Relaxed structures from a DFT study of N on O's site in a stack of amorphous Al2O3 between TiN(001) electrodes with 5.2 more O per nm²

They can include metastable forms and reference structures, such as a clean host or a free molecule. Learned potentials proposed many of the starting structures, and made any amorphous part.

A periodic cell (Al68N66O113Ti65, net moment 0.2 μB), relaxed in r2SCAN:
312
Lattice="10.79 0 0 0 10.79 0 0.1492 -0.0123 27.499" pbc="T T T"
Ti 8.061 8.467 0.045
N 0.968 0.529 0.126
N 5.147 1.307 0.145
N 9.306 2.17 0.125
N 2.662 2.969 0.14
N 6.802 3.811 0.132
N 0.162 4.599 0.107
Ti 2.301 5.018 0.063
N 4.319 5.452 0.097
N 8.477 6.338 0.113
Ti 10.612 6.831 0.072
N 7.627 10.448 0.136
N 1.829 7.145 0.234
N 5.941 7.942 0.188
N 10.116 8.828 0.175
N 3.489 9.603 0.197
N 8.872 4.225 2.133
N 9.705 0.093 2.197
Ti 0.977 0.526 2.222
N 3.07 0.907 2.205
Ti 5.144 1.334 2.202
N 7.215 1.738 2.195
Ti 9.297 2.132 2.208
N 0.582 2.567 2.183
Ti 2.681 2.961 2.221
N 4.729 3.39 2.224
Ti 6.777 3.788 2.208
Ti 0.164 4.596 2.195
N 2.243 5.048 2.183
Ti 4.33 5.455 2.237
N 6.385 5.886 2.16
Ti 8.448 6.307 2.192
N 10.54 6.725 2.185
N 3.898 7.543 2.224
Ti 5.927 7.966 2.218
N 8.041 8.391 2.172
N 1.41 9.227 2.218
Ti 3.485 9.631 2.231
N 5.555 10.042 2.205
Ti 7.628 10.479 2.227
Ti 1.861 7.151 2.252
Ti 10.129 8.851 2.252
Ti 9.707 0.089 4.332
N 0.991 0.497 4.329
Ti 3.073 0.906 4.349
N 5.146 1.323 4.325
Ti 7.219 1.742 4.341
N 9.293 2.155 4.319
Ti 0.579 2.573 4.347
N 2.654 2.983 4.329
N 6.801 3.814 4.324
Ti 8.878 4.235 4.318
N 0.162 4.647 4.319
Ti 2.234 5.058 4.314
N 4.313 5.471 4.343
Ti 6.39 5.883 4.319
N 8.462 6.307 4.315
Ti 10.533 6.721 4.298
N 1.821 7.136 4.348
N 5.972 7.965 4.332
Ti 8.048 8.383 4.302
N 10.121 8.802 4.347
Ti 1.403 9.211 4.335
N 3.481 9.623 4.337
Ti 5.559 10.041 4.342
N 7.635 10.459 4.333
Ti 4.732 3.394 4.359
Ti 3.893 7.551 4.364
Ti 0.988 0.479 6.442
Ti 5.148 1.307 6.429
Ti 9.311 2.138 6.436
Ti 2.642 2.984 6.431
Ti 6.811 3.822 6.448
Ti 0.157 4.672 6.427
Ti 8.485 6.343 6.426
N 10.526 6.728 6.449
Ti 5.997 7.976 6.427
Ti 3.478 9.619 6.432
Ti 7.653 10.441 6.436
N 9.713 0.079 6.462
N 3.067 0.906 6.486
N 7.226 1.734 6.476
N 0.579 2.579 6.488
N 4.726 3.398 6.489
N 8.884 4.239 6.478
N 2.228 5.063 6.481
Ti 4.3 5.484 6.462
N 6.395 5.896 6.473
Ti 1.778 7.138 6.462
N 3.898 7.552 6.497
N 8.05 8.388 6.475
Ti 10.11 8.799 6.471
N 1.4 9.209 6.473
N 5.563 10.037 6.472
N 1.032 0.504 8.495
N 5.136 1.318 8.493
N 9.316 2.163 8.483
N 2.652 2.97 8.511
N 6.818 3.811 8.491
N 4.316 5.492 8.51
N 8.444 6.339 8.506
N 1.791 7.125 8.491
N 5.998 7.965 8.511
N 10.093 8.802 8.536
N 3.487 9.617 8.501
N 7.644 10.457 8.544
N 0.142 4.677 8.566
Ti 3.065 0.88 8.718
Ti 7.237 1.69 8.696
Ti 0.604 2.568 8.708
Ti 4.678 3.341 8.666
Ti 8.904 4.224 8.664
Ti 6.457 5.94 8.697
Ti 3.918 7.581 8.68
Ti 2.175 5.1 8.773
Ti 1.416 9.185 8.82
Ti 5.544 10.035 8.767
Ti 9.771 0.099 8.893
Ti 8.007 8.443 8.891
Ti 10.438 6.765 8.982
O 7.182 1.946 10.478
O 4.861 3.62 10.491
O 2.52 5.167 10.531
O 6.29 5.599 10.507
O 3.927 7.311 10.546
O 1.584 8.991 10.521
O 5.5 9.942 10.547
O 10.021 0.174 10.564
O 3.128 0.932 10.625
O 0.579 2.627 10.604
O 8.647 4.139 10.55
O 10.116 6.899 10.691
Al 4.42 5.53 10.828
O 7.881 8.523 10.787
Al 6.766 3.785 10.864
Al 10.007 3.473 11.517
Al 2.649 8.111 11.597
Al 1.974 1.905 11.656
Al 4.37 0.164 11.788
Al 9.229 7.948 11.846
Al 6.839 9.639 11.957
Al 7.347 1.483 12.266
O 2.689 3.371 12.267
Al 1.931 4.996 12.323
Al 10.105 0.069 12.406
O 9.094 2.263 12.442
O 0.17 4.59 12.449
O 3.595 9.398 12.373
O 8.275 10.668 12.358
O 5.994 0.338 12.507
O 6.38 3.109 12.521
O 1.987 6.797 12.542
O 10.425 9.079 12.514
O 4.471 5.231 12.565
O 1.042 0.863 12.698
Al 4.497 3.321 12.781
O 4.033 1.487 13.001
O 6.035 8.564 13.205
O 8.596 7.754 13.501
Al 4.4 8.771 13.828
Al 10.416 8.333 14.149
Al 9.315 2.469 14.209
O 10.031 0.553 14.251
O 8.948 4.255 14.308
Al 10.78 4.664 14.349
O 1.937 4.962 14.298
Al 4.807 5.645 14.392
O 10.706 6.556 14.429
Al 1.952 6.872 14.436
O 3.824 7.198 14.399
O 1.466 8.643 14.382
Al 0.973 1.259 14.505
O 0.212 2.857 14.509
O 6.541 6.138 14.524
Al 7.103 7.98 14.529
O 4.405 3.859 14.559
Al 4.051 1.053 14.741
O 2.578 1.984 14.95
O 3.842 10.063 14.945
O 7.983 1.616 14.98
O 7.403 9.702 15.232
Al 2.771 3.684 15.273
Al 7.819 5.165 15.27
Al 8.823 10.705 15.386
O 9.856 9.057 15.663
Al 2.256 9.528 15.653
O 1.31 0.159 15.903
O 5.282 1.477 15.93
Al 6.785 2.328 15.973
O 1.527 6.868 16.197
O 6.104 8.043 16.199
O 6.953 4.021 16.279
O 10.737 4.729 16.294
O 8.685 6.316 16.333
Al 10.544 6.456 16.275
O 4.381 5.602 16.492
O 2.349 3.716 17.021
Al 7.019 9.451 16.994
Al 5.414 6.799 17.183
O 2.728 8.859 17.224
O 8.646 10.738 17.233
N 10.548 1.981 17.42
Al 9.703 9.147 17.437
Al 0.555 3.606 17.469
Al 0.947 0.655 17.587
O 7.03 1.95 17.739
O 3.589 0.601 17.781
Al 5.237 1.384 17.844
Al 1.725 7.447 17.817
Al 3.618 4.716 17.872
O 10.522 7.421 17.857
Al 8.25 6.676 18.024
O 8.13 8.425 17.981
O 0.376 9.842 18.038
Al 4.099 9.487 18.131
O 5.816 10.23 18.111
O 4.892 3.341 18.151
Al 6.817 3.931 18.172
O 6.657 5.908 18.172
Al 8.897 1.756 18.267
O 8.631 3.681 18.441
O 2.343 5.913 18.481
O 4.665 7.73 18.477
O 0.354 3.99 19.304
O 1.508 0.675 19.354
Al 3.229 0.993 19.506
O 9.15 6.199 19.525
O 1.423 7.899 19.624
Al 9.451 4.455 19.744
O 4.32 5.307 19.727
O 5.057 1.32 19.784
Al 0.924 9.779 19.753
O 6.586 3.785 19.944
Al 10.437 7.438 19.884
O 3.762 9.94 19.85
Al 5.259 6.955 20.035
O 9.162 1.272 20.054
O 3.03 2.744 20.09
Al 4.835 3.283 20.112
Al 2.773 6.288 20.154
O 9.997 9.206 20.172
Al 5.673 10.295 20.215
O 6.225 8.525 20.367
Al 1.518 3.482 20.564
Al 8.819 10.349 21.022
O 3.735 7.483 21.08
O 7.1 0.166 21.189
O 1.889 5.128 21.189
O 6.465 6.226 21.283
O 8.998 3.962 21.407
O 1.672 9.87 21.384
Al 6.743 4.446 21.544
Al 9.645 2.128 21.633
O 10.661 6.843 21.629
Al 3.392 9.199 21.573
O 0.585 2.649 21.817
Al 6.928 7.864 21.822
O 5.233 3.485 21.918
O 4.926 10.057 21.957
O 8.45 8.698 22.079
O 9.877 0.342 22.268
Al 0.957 5.752 22.509
Al 6.027 0.401 22.672
Al 0.658 10.464 22.709
Al 9.743 7.785 22.83
O 7.243 4.634 23.261
O 4.706 1.377 23.428
O 9.043 2.456 23.388
O 1.614 0.927 23.535
Al 4.468 3.318 23.543
O 2.733 3.54 23.501
Al 9.011 4.346 23.455
O 6.397 7.732 23.532
O 0.221 8.875 23.457
O 3.01 9.442 23.451
Al 1.223 2.716 23.588
O 0.152 4.559 23.587
O 1.997 6.715 23.572
O 9.018 6.418 23.689
O 4.675 5.272 23.823
O 7.327 10.646 23.807
Al 3.288 0.375 23.964
Al 6.262 5.955 23.974
Al 1.804 8.375 24.178
Al 8.543 1.08 24.408
Al 3.222 5.842 24.555
Al 6.965 9.054 24.613
O 0.678 2.865 25.436
O 4.864 3.293 25.413
O 9.715 0.248 25.455
O 9.194 4.517 25.512
Al 0.318 4.746 25.466
Al 8.749 6.448 25.478
O 3.791 7.265 25.52
O 7.463 1.808 25.605
O 6.906 6.002 25.618
O 8.234 8.273 25.605
O 5.686 9.703 25.616
O 3.256 0.735 25.661
O 2.119 5.086 25.702
O 10.62 6.544 25.742
O 1.574 9.057 25.736
Ti 4.885 3.349 27.114
Ti 9.857 0.091 27.201
Ti 7.335 1.707 27.32
Ti 0.749 2.508 27.251
Ti 3.99 7.524 27.25
Ti 5.654 9.984 27.342
Ti 3.235 0.89 27.364
Ti 1.562 9.241 27.443
Ti 8.97 4.133 27.455
Ti 6.483 5.893 27.456

A periodic cell (Al68N66O113Ti65), relaxed in r2SCAN:
312
Lattice="10.79 0 0 0 10.79 0 0.1492 -0.0123 27.499" pbc="T T T"
Ti 8.807 4.141 0.004
Ti 6.314 5.901 0.029
N 0.964 0.533 0.144
N 9.296 2.168 0.141
N 0.151 4.611 0.119
Ti 2.303 5.024 0.095
N 4.313 5.451 0.108
N 8.472 6.345 0.128
Ti 10.614 6.844 0.095
Ti 8.056 8.477 0.079
N 5.139 1.312 0.161
N 2.662 2.971 0.156
N 6.789 3.807 0.15
N 1.825 7.156 0.245
N 5.939 7.952 0.209
N 10.112 8.836 0.185
N 3.485 9.61 0.217
N 7.621 10.451 0.15
N 8.869 4.225 2.148
N 9.705 0.094 2.214
Ti 0.976 0.523 2.243
N 3.069 0.909 2.222
Ti 5.144 1.334 2.225
N 7.214 1.738 2.21
Ti 9.294 2.131 2.228
N 0.581 2.568 2.19
Ti 2.685 2.961 2.24
N 4.727 3.391 2.243
Ti 6.773 3.782 2.232
Ti 0.165 4.603 2.208
N 2.242 5.049 2.199
N 6.384 5.887 2.179
Ti 8.453 6.309 2.208
N 10.54 6.729 2.198
N 3.898 7.545 2.232
Ti 5.926 7.975 2.241
N 8.041 8.394 2.189
N 1.41 9.231 2.229
N 5.555 10.045 2.22
Ti 7.629 10.484 2.248
Ti 4.325 5.452 2.255
Ti 1.857 7.157 2.27
Ti 10.129 8.853 2.271
Ti 3.483 9.636 2.254
Ti 9.71 0.09 4.348
N 0.996 0.495 4.345
N 5.152 1.322 4.345
N 9.297 2.154 4.336
N 2.66 2.981 4.343
N 6.805 3.811 4.346
Ti 8.882 4.232 4.332
N 0.167 4.645 4.328
Ti 2.24 5.054 4.324
Ti 6.394 5.881 4.326
N 8.467 6.306 4.327
Ti 10.538 6.719 4.315
N 5.976 7.965 4.344
Ti 8.052 8.385 4.328
Ti 1.408 9.213 4.349
N 7.639 10.461 4.35
Ti 3.079 0.905 4.371
Ti 7.223 1.74 4.352
Ti 0.586 2.57 4.368
Ti 4.736 3.392 4.382
N 4.318 5.469 4.36
N 1.826 7.135 4.361
Ti 3.899 7.549 4.379
N 10.127 8.802 4.361
N 3.487 9.622 4.352
Ti 5.564 10.042 4.36
Ti 5.171 1.303 6.449
Ti 2.662 2.976 6.445
Ti 0.168 4.666 6.431
Ti 8.491 6.33 6.433
Ti 5.998 7.975 6.432
Ti 3.486 9.617 6.444
N 9.722 0.078 6.484
Ti 0.994 0.467 6.455
N 3.079 0.9 6.512
N 7.235 1.735 6.497
Ti 9.307 2.133 6.454
N 0.59 2.57 6.501
N 4.738 3.392 6.511
Ti 6.82 3.809 6.468
N 8.893 4.233 6.49
N 2.24 5.055 6.497
Ti 4.313 5.477 6.475
N 6.404 5.892 6.488
N 10.537 6.724 6.468
Ti 1.796 7.138 6.464
N 3.908 7.546 6.51
N 8.06 8.39 6.508
Ti 10.131 8.802 6.473
N 1.413 9.206 6.49
N 5.574 10.034 6.491
Ti 7.662 10.459 6.451
N 1.032 0.485 8.534
N 5.16 1.309 8.522
N 9.325 2.152 8.502
N 2.67 2.959 8.526
N 6.834 3.81 8.534
N 4.331 5.484 8.524
N 8.455 6.329 8.502
N 1.808 7.117 8.503
N 6.009 7.957 8.514
N 10.119 8.807 8.541
N 3.506 9.61 8.51
N 0.166 4.663 8.563
N 7.657 10.463 8.553
Ti 3.101 0.863 8.703
Ti 0.619 2.549 8.655
Ti 4.684 3.332 8.665
Ti 8.925 4.227 8.662
Ti 6.47 5.953 8.691
Ti 3.929 7.573 8.665
Ti 7.254 1.692 8.778
Ti 2.188 5.085 8.76
Ti 8.034 8.436 8.776
Ti 1.432 9.186 8.834
Ti 5.564 10.014 8.773
Ti 9.763 0.088 8.904
Ti 10.486 6.743 8.903
O 7.237 1.99 10.547
O 4.865 3.619 10.514
O 2.554 5.137 10.54
O 6.29 5.627 10.527
O 1.663 9.021 10.543
O 9.867 0.116 10.624
O 0.601 2.576 10.584
O 8.688 4.157 10.562
O 10.205 6.83 10.626
O 3.965 7.299 10.557
O 5.524 9.865 10.567
O 3.233 0.921 10.653
Al 6.787 3.83 10.803
Al 4.431 5.513 10.804
O 7.95 8.561 10.754
Al 1.98 1.866 11.547
Al 10.047 3.435 11.477
Al 2.733 8.123 11.594
Al 9.296 7.878 11.702
Al 4.506 0.166 11.778
Al 6.952 9.609 11.911
O 6.237 0.38 12.342
O 2.714 3.256 12.305
Al 2.051 4.97 12.298
O 9.206 2.196 12.432
O 0.258 4.559 12.385
O 10.523 8.961 12.437
O 3.701 9.391 12.442
Al 10.211 10.772 12.375
Al 7.36 1.753 12.505
O 6.393 3.285 12.515
O 1.158 0.749 12.628
O 4.368 5.206 12.581
O 2.061 6.821 12.577
Al 4.522 3.281 12.756
O 8.399 10.245 12.866
O 4.285 1.434 13.092
O 8.646 7.445 13.311
O 6.175 8.592 13.296
Al 4.498 8.757 13.88
Al 10.45 8.211 14.017
O 10.137 0.576 14.19
Al 10.848 4.606 14.202
Al 9.457 2.38 14.307
O 9.052 4.171 14.26
O 1.99 4.935 14.26
Al 7.175 7.499 14.271
Al 1.089 1.196 14.387
O 7.773 1.604 14.37
Al 4.739 5.512 14.405
O 10.778 6.493 14.38
Al 2.038 6.841 14.438
O 3.92 7.183 14.447
O 0.425 2.832 14.467
O 6.531 5.863 14.547
O 1.427 8.607 14.509
O 4.351 3.763 14.571
Al 8.595 10.595 14.611
Al 4.257 1.066 14.831
O 2.679 1.814 15.001
O 3.927 10.03 15.044
Al 2.685 3.553 15.196
Al 7.864 4.882 15.308
O 9.474 9.04 15.28
Al 2.281 9.58 15.662
O 1.195 0.132 15.893
O 5.522 1.416 16.013
O 6.33 8.084 15.95
Al 7.291 1.858 16.109
Al 10.628 6.322 16.144
O 9.283 2.057 16.215
O 8.694 6.206 16.24
O 1.669 6.678 16.189
O 7.712 10.633 16.159
O 7.085 3.72 16.34
O 10.731 4.627 16.251
O 4.445 5.587 16.465
O 2.339 3.692 17.005
Al 5.512 6.833 16.995
Al 9.628 8.98 17.031
Al 6.872 9.414 17.053
O 2.547 8.932 17.284
Al 0.597 0.646 17.435
N 10.236 2.094 17.378
O 10.532 7.518 17.426
Al 0.582 3.664 17.495
O 3.656 0.607 17.694
Al 5.295 1.413 17.829
Al 3.618 4.747 17.827
Al 1.625 7.435 17.773
Al 8.332 6.678 17.922
O 8.136 8.462 17.852
O 7.149 1.831 17.986
O 10.487 10.083 18.004
O 4.905 3.338 18.144
O 6.705 5.952 18.059
Al 4.016 9.553 18.088
Al 6.76 3.983 18.152
O 5.785 10.219 18.187
O 4.753 7.82 18.252
O 2.26 5.946 18.535
Al 8.789 2.135 18.644
O 8.595 3.921 18.583
O 1.399 0.68 19.036
O 0.351 3.916 19.309
Al 3.139 0.995 19.362
O 9.297 6.367 19.444
O 1.122 8.103 19.453
O 4.336 5.371 19.609
Al 0.672 9.908 19.65
O 4.997 1.322 19.766
O 3.659 9.991 19.793
Al 9.534 4.633 19.853
Al 5.223 7.062 19.898
O 2.959 2.712 20.022
O 6.536 3.792 19.967
Al 4.817 3.162 20.101
O 9.171 1.45 20.212
Al 2.822 6.158 20.183
Al 10.353 7.618 20.165
Al 5.618 10.332 20.201
O 6.189 8.571 20.33
O 9.868 9.335 20.328
Al 1.497 3.448 20.638
O 3.623 7.556 20.905
O 7.03 0.205 21.206
O 1.841 5.118 21.215
O 6.354 6.295 21.183
Al 8.708 10.361 21.244
O 1.54 10.039 21.265
O 9.161 4.104 21.479
Al 6.508 4.547 21.546
Al 3.261 9.283 21.493
Al 9.627 2.239 21.766
O 10.632 6.879 21.754
Al 6.808 7.888 21.841
O 0.587 2.613 21.875
O 5.068 3.524 21.887
O 4.856 10.05 21.903
O 8.368 8.664 22.15
O 9.779 0.395 22.419
Al 0.952 5.745 22.592
Al 5.946 0.369 22.709
Al 0.606 10.502 22.725
Al 9.665 7.795 22.988
O 7.158 4.695 23.194
O 2.893 9.487 23.349
O 4.641 1.372 23.407
O 8.947 2.534 23.429
O 2.683 3.518 23.467
Al 8.952 4.425 23.503
O 6.316 7.729 23.548
O 0.181 8.903 23.46
O 1.549 0.934 23.59
Al 4.401 3.329 23.579
O 0.135 4.568 23.636
O 2.008 6.752 23.58
Al 1.184 2.723 23.683
O 8.951 6.391 23.745
O 4.616 5.295 23.823
O 7.281 10.628 23.796
Al 3.217 0.393 23.991
Al 6.204 5.963 24.056
Al 1.767 8.406 24.193
Al 8.512 1.085 24.42
Al 3.216 5.917 24.632
Al 6.923 9.043 24.659
O 4.842 3.3 25.403
O 9.688 0.255 25.457
O 0.658 2.876 25.474
O 9.162 4.524 25.532
Al 0.297 4.75 25.527
O 3.808 7.321 25.545
O 7.425 1.789 25.614
Al 8.715 6.43 25.561
O 8.22 8.269 25.597
O 5.652 9.721 25.631
O 3.249 0.737 25.676
O 2.11 5.098 25.711
O 6.88 5.992 25.654
O 10.602 6.557 25.748
O 1.581 9.098 25.737
Ti 4.879 3.351 27.122
Ti 9.848 0.096 27.212
Ti 7.325 1.707 27.341
Ti 0.74 2.504 27.311
Ti 3.992 7.543 27.305
Ti 3.234 0.896 27.391
Ti 5.648 9.993 27.373
Ti 1.558 9.248 27.465

A periodic cell (Al68N66O113Ti65, net moment 1 μB), relaxed in r2SCAN:
312
Lattice="10.79 0 0 0 10.79 0 0.1492 -0.0123 27.499" pbc="T T T"
Ti 8.817 4.152 0.005
N 0.964 0.538 0.132
N 5.142 1.315 0.147
N 9.302 2.175 0.128
N 2.66 2.976 0.143
N 6.795 3.818 0.136
N 0.162 4.606 0.104
Ti 2.303 5.025 0.07
N 4.316 5.461 0.094
N 8.474 6.347 0.112
Ti 10.613 6.844 0.083
Ti 8.056 8.479 0.061
N 7.62 10.458 0.138
N 1.828 7.153 0.235
N 5.935 7.952 0.19
N 10.112 8.838 0.18
N 3.486 9.611 0.201
N 8.868 4.231 2.133
N 9.701 0.099 2.198
Ti 0.974 0.533 2.228
N 3.066 0.913 2.206
Ti 5.139 1.34 2.207
N 7.21 1.745 2.196
Ti 9.293 2.134 2.213
N 0.579 2.574 2.182
Ti 2.68 2.968 2.224
N 4.724 3.397 2.226
Ti 6.767 3.793 2.213
Ti 0.167 4.603 2.196
N 2.241 5.054 2.185
Ti 4.326 5.462 2.239
N 6.381 5.892 2.161
Ti 8.443 6.318 2.194
N 10.537 6.731 2.187
N 3.895 7.549 2.224
Ti 5.921 7.973 2.22
N 8.036 8.398 2.175
N 1.407 9.234 2.22
Ti 3.482 9.637 2.235
N 5.55 10.049 2.206
Ti 7.622 10.485 2.231
Ti 1.858 7.157 2.255
Ti 10.125 8.859 2.257
Ti 9.703 0.093 4.332
N 0.987 0.502 4.329
N 5.142 1.327 4.325
Ti 7.214 1.746 4.342
N 9.29 2.16 4.319
Ti 0.577 2.578 4.348
N 2.65 2.988 4.329
N 6.797 3.819 4.327
Ti 8.874 4.241 4.313
N 0.159 4.652 4.317
Ti 2.231 5.064 4.314
N 4.309 5.475 4.346
Ti 6.386 5.887 4.318
N 8.458 6.312 4.315
Ti 10.53 6.726 4.297
N 1.817 7.141 4.348
N 5.968 7.969 4.332
Ti 8.043 8.387 4.303
N 10.117 8.807 4.349
Ti 1.399 9.215 4.335
N 3.477 9.628 4.337
Ti 5.554 10.045 4.345
N 7.63 10.464 4.334
Ti 3.069 0.91 4.351
Ti 4.728 3.4 4.363
Ti 3.889 7.555 4.367
Ti 0.982 0.479 6.438
Ti 5.144 1.311 6.426
Ti 9.307 2.14 6.432
Ti 2.639 2.987 6.429
Ti 6.807 3.826 6.448
Ti 0.152 4.677 6.423
Ti 8.482 6.347 6.424
N 10.522 6.731 6.447
Ti 5.994 7.978 6.425
Ti 3.473 9.621 6.428
Ti 7.652 10.444 6.432
N 9.709 0.082 6.462
N 3.063 0.908 6.485
N 7.223 1.737 6.475
N 0.575 2.582 6.487
N 4.722 3.401 6.494
N 8.88 4.242 6.476
N 2.223 5.066 6.481
Ti 4.297 5.486 6.465
N 6.392 5.899 6.474
Ti 1.773 7.143 6.459
N 3.894 7.554 6.498
N 8.046 8.391 6.477
Ti 10.107 8.802 6.468
N 1.396 9.212 6.473
N 5.559 10.039 6.473
N 1.025 0.504 8.491
N 5.132 1.319 8.49
N 9.311 2.164 8.478
N 2.648 2.972 8.508
N 6.815 3.81 8.496
N 4.313 5.489 8.52
N 8.444 6.341 8.506
N 1.783 7.129 8.487
N 5.995 7.968 8.509
N 10.089 8.804 8.537
N 3.482 9.618 8.5
N 7.642 10.458 8.54
N 0.137 4.681 8.562
Ti 3.059 0.876 8.697
Ti 7.236 1.689 8.678
Ti 0.602 2.568 8.688
Ti 4.668 3.334 8.655
Ti 8.905 4.225 8.654
Ti 6.459 5.944 8.69
Ti 3.913 7.59 8.664
Ti 5.543 10.038 8.75
Ti 2.162 5.103 8.756
Ti 1.407 9.187 8.814
Ti 9.766 0.102 8.886
Ti 8.005 8.446 8.878
Ti 10.434 6.767 8.983
O 7.18 1.937 10.468
O 4.851 3.606 10.503
O 8.649 4.133 10.549
O 2.5 5.17 10.522
O 6.288 5.595 10.496
O 3.92 7.311 10.534
O 1.571 8.99 10.519
O 5.506 9.95 10.543
O 10.012 0.181 10.562
O 3.117 0.924 10.61
O 0.578 2.63 10.595
O 10.12 6.897 10.7
Al 6.768 3.781 10.834
Al 4.409 5.527 10.774
O 7.881 8.524 10.79
Al 10.004 3.457 11.502
Al 1.976 1.912 11.633
Al 2.641 8.1 11.576
Al 4.371 0.154 11.753
Al 9.236 7.96 11.837
Al 6.834 9.637 11.94
Al 7.332 1.478 12.239
O 2.681 3.38 12.259
Al 1.912 4.994 12.298
Al 10.094 0.08 12.393
O 9.098 2.25 12.447
O 3.593 9.388 12.353
O 8.265 10.669 12.363
O 5.983 0.329 12.524
O 6.392 3.107 12.506
O 0.164 4.543 12.482
O 4.477 5.244 12.518
O 1.976 6.79 12.539
O 10.427 9.093 12.516
O 1.029 0.895 12.693
Al 4.503 3.327 12.706
O 4.022 1.493 12.951
O 6.048 8.564 13.214
O 8.611 7.772 13.51
Al 4.4 8.765 13.801
Al 10.418 8.346 14.149
Al 9.296 2.459 14.205
O 10.033 0.541 14.251
O 8.952 4.247 14.319
O 1.926 4.956 14.307
Al 4.825 5.646 14.294
Al 10.78 4.651 14.367
O 10.707 6.556 14.426
Al 1.949 6.864 14.425
O 3.829 7.187 14.382
O 1.471 8.638 14.374
Al 0.979 1.255 14.492
O 4.43 3.869 14.504
O 6.552 6.123 14.505
Al 7.118 7.961 14.519
O 0.171 2.83 14.648
Al 4.04 1.054 14.678
O 2.581 2.001 14.915
O 3.849 10.066 14.914
O 7.999 1.602 15.031
Al 2.817 3.696 15.239
Al 7.815 5.147 15.272
O 7.412 9.699 15.287
Al 8.85 10.69 15.402
Al 2.276 9.518 15.632
O 9.88 9.064 15.691
O 1.339 0.163 15.887
O 5.211 1.484 15.931
Al 6.751 2.286 15.984
O 1.513 6.888 16.198
O 6.092 7.986 16.191
O 6.953 3.985 16.271
O 10.717 4.757 16.34
O 8.675 6.344 16.304
Al 10.528 6.492 16.26
O 4.385 5.566 16.492
O 2.382 3.74 16.985
Al 6.933 9.381 16.974
Al 5.466 6.704 17.168
O 2.805 8.826 17.195
O 8.83 0.065 17.252
Al 0.649 3.688 17.483
Al 9.794 9.233 17.483
Al 1.354 0.647 17.639
N 10.783 1.955 17.592
O 6.968 1.902 17.743
O 3.296 0.848 17.817
Al 5.096 1.424 17.825
Al 1.71 7.455 17.817
Al 3.626 4.716 17.868
O 10.507 7.456 17.859
Al 8.283 6.726 18.001
O 8.143 8.496 17.96
O 0.572 9.845 18.029
O 5.677 10.207 17.999
O 6.73 5.868 18.14
O 4.866 3.341 18.165
Al 6.842 3.875 18.153
Al 4.146 9.257 18.203
Al 8.916 1.681 18.275
O 8.67 3.568 18.388
O 2.352 5.909 18.473
O 4.719 7.597 18.504
O 0.371 3.954 19.307
O 1.468 0.706 19.548
O 9.176 6.158 19.483
Al 3.2 1.014 19.616
O 1.43 7.852 19.639
O 5.024 1.271 19.748
Al 9.442 4.403 19.697
O 4.307 5.275 19.776
Al 0.932 9.781 19.79
O 3.73 9.9 19.815
O 6.596 3.791 19.912
Al 10.435 7.421 19.894
O 9.165 1.239 20.044
Al 4.837 3.36 20.138
Al 5.266 6.891 20.101
O 9.985 9.208 20.082
O 3.052 2.764 20.178
Al 2.742 6.292 20.161
Al 5.64 10.305 20.247
O 6.198 8.521 20.384
Al 1.519 3.475 20.616
Al 8.82 10.338 21.009
O 3.741 7.463 21.09
O 7.088 0.156 21.189
O 1.848 5.143 21.191
O 8.908 3.901 21.33
O 6.528 6.199 21.278
O 1.659 9.778 21.426
Al 6.884 4.387 21.536
Al 9.626 2.12 21.644
O 10.636 6.857 21.641
Al 3.381 9.167 21.614
O 0.55 2.67 21.846
Al 6.962 7.851 21.815
O 5.319 3.463 21.928
O 4.881 10.102 21.938
O 8.479 8.697 22.038
O 9.887 0.326 22.246
Al 0.93 5.761 22.529
Al 6.023 0.403 22.688
Al 0.655 10.448 22.734
Al 9.74 7.793 22.867
O 7.274 4.628 23.282
O 4.711 1.376 23.442
O 9.028 2.446 23.397
O 1.625 0.921 23.52
Al 4.488 3.324 23.538
O 2.745 3.525 23.459
O 6.406 7.739 23.514
O 0.219 8.872 23.494
O 3.028 9.43 23.477
Al 1.232 2.712 23.61
Al 9.005 4.322 23.62
O 0.134 4.569 23.605
O 1.996 6.717 23.569
O 9.005 6.443 23.72
O 4.678 5.285 23.801
O 7.326 10.633 23.803
Al 3.294 0.373 23.983
Al 6.275 5.951 23.968
Al 1.816 8.368 24.215
Al 8.524 1.076 24.436
Al 3.232 5.854 24.558
Al 6.949 9.05 24.631
O 0.683 2.87 25.435
O 4.862 3.311 25.405
O 9.711 0.251 25.457
O 9.192 4.519 25.518
Al 0.328 4.755 25.495
Al 8.744 6.47 25.509
O 3.772 7.286 25.512
O 7.443 1.816 25.609
O 6.9 6.014 25.617
O 8.226 8.289 25.614
O 5.667 9.712 25.613
O 3.245 0.754 25.668
O 2.131 5.085 25.696
O 10.623 6.55 25.75
O 1.57 9.086 25.749
Ti 4.883 3.358 27.111
Ti 9.853 0.098 27.211
Ti 7.328 1.714 27.332
Ti 0.746 2.509 27.264
Ti 3.984 7.535 27.254
Ti 5.647 9.993 27.347
Ti 3.233 0.901 27.376
Ti 6.475 5.9 27.464
Ti 1.557 9.253 27.46
